Relaxed structures: MgSe0.4375Te0.5625/InP0.5625Sb0.4375 on InAs(110)

Each layer is strained to the substrate's lattice, and an alloy is one quasirandom cell.

A superlattice of the two layers (In32Mg32P18Sb14Se14Te18), relaxed in r2SCAN:
128
Lattice="8.6069 0 0 0 12.172 0 0 0 35.5665" pbc="T T T"
Mg 4.289 12.12 0.882
Se 2.158 4.45 1.168
Se 6.419 10.63 1.205
Te 6.449 4.495 1.295
Mg 0.143 6.019 1.337
Se 2.18 10.643 1.272
Mg 0.002 12.012 1.296
Mg 4.159 6.023 1.394
Mg 2.053 2.934 3.239
Mg 6.438 9.001 3.223
Te 4.272 1.34 3.276
Se 0.042 7.648 3.334
Se 0.053 1.343 3.393
Se 4.259 7.632 3.389
Mg 2.166 9.13 3.394
Mg 6.571 2.796 3.456
Te 2.134 4.504 5.532
Mg 0.012 6.246 5.492
Mg 4.288 6.208 5.522
Te 6.486 10.522 5.545
Mg 0.13 12.113 5.535
Te 6.47 4.538 5.589
Se 2.128 10.517 5.589
Mg 4.184 12.02 5.574
Te 0.044 1.365 7.918
Te 4.26 1.37 7.886
Mg 6.461 3.016 7.89
Te 0.045 7.575 7.912
Te 4.261 7.591 7.927
Mg 2.135 9.332 7.894
Mg 2.145 3.144 7.969
Mg 6.471 9.205 7.975
Se 2.139 4.52 10.149
Se 6.48 10.564 10.139
Mg 4.297 11.922 10.135
Te 6.468 4.527 10.198
Mg 0.126 6.093 10.238
Mg 4.178 6.069 10.246
Se 2.129 10.547 10.182
Mg 0.009 12.01 10.236
Mg 2.043 2.966 12.19
Mg 6.457 8.976 12.152
Se 0.049 1.361 12.31
Te 4.266 1.37 12.348
Se 0.051 7.635 12.297
Se 4.259 7.632 12.288
Mg 6.577 2.844 12.379
Mg 2.158 9.131 12.35
Mg 0.02 6.21 14.435
Mg 4.283 6.168 14.397
Te 6.487 10.55 14.424
Te 2.134 4.485 14.491
Mg 0.138 12.141 14.473
Te 6.471 4.526 14.559
Se 2.132 10.526 14.557
Mg 4.183 12.046 14.653
Mg 6.459 9.101 16.744
Te 0.036 1.482 16.821
Te 4.224 7.532 16.823
Te 4.27 1.487 16.937
Te 0.081 7.535 16.878
Mg 2.147 9.38 16.89
Mg 2.144 3.246 16.999
Mg 6.463 3.18 16.989
Sb 6.454 10.624 19.014
P 2.148 4.569 19.14
P 6.458 4.586 19.059
P 2.158 10.667 19.058
In 4.295 5.947 19.231
In 0.006 5.957 19.283
In 0.13 12.16 19.28
In 4.179 12.151 19.392
In 6.446 3.022 21.075
In 2.158 9.086 21.068
P 0.041 1.686 21.165
P 0.046 7.59 21.241
P 4.253 7.588 21.173
In 6.444 8.938 21.212
P 4.265 1.67 21.291
In 2.162 3.147 21.263
In 8.603 0.23 23.251
In 0.159 6.109 23.333
In 4.158 6.159 23.283
P 2.183 4.565 23.417
Sb 6.439 4.571 23.401
Sb 2.182 10.729 23.368
Sb 6.408 10.739 23.359
In 4.287 0.361 23.506
Sb 0.026 1.61 25.686
P 4.24 1.671 25.744
In 2.242 3.284 25.682
Sb 0.063 7.585 25.701
Sb 4.248 7.594 25.686
In 6.466 9.225 25.663
In 6.325 3.149 25.819
In 2.149 9.392 25.819
In 4.171 0.193 27.893
P 2.166 4.589 27.921
P 6.434 4.596 27.92
In 0.146 0.073 28.025
In 0.004 5.987 27.99
In 4.294 6.016 28.002
P 2.19 10.747 27.96
Sb 6.432 10.724 27.982
In 6.448 3.01 29.907
In 2.174 9.069 29.917
P 0.044 1.685 30
P 4.261 1.674 29.991
In 2.163 3.148 30.045
P 0.052 7.569 30.022
P 4.254 7.562 30.032
In 6.44 8.91 30.107
In 8.603 0.247 32.089
In 4.292 0.349 32.183
P 2.176 4.591 32.197
Sb 6.447 4.606 32.19
In 0.157 6.16 32.168
In 4.162 6.193 32.182
Sb 2.175 10.742 32.167
Sb 6.42 10.734 32.236
In 2.231 3.115 34.313
In 6.34 2.975 34.439
P 4.245 1.552 34.453
In 6.462 9.165 34.516
In 2.141 9.267 34.521
Sb 0.032 1.456 34.599
Sb 0.045 7.518 34.604
Sb 4.256 7.526 34.641
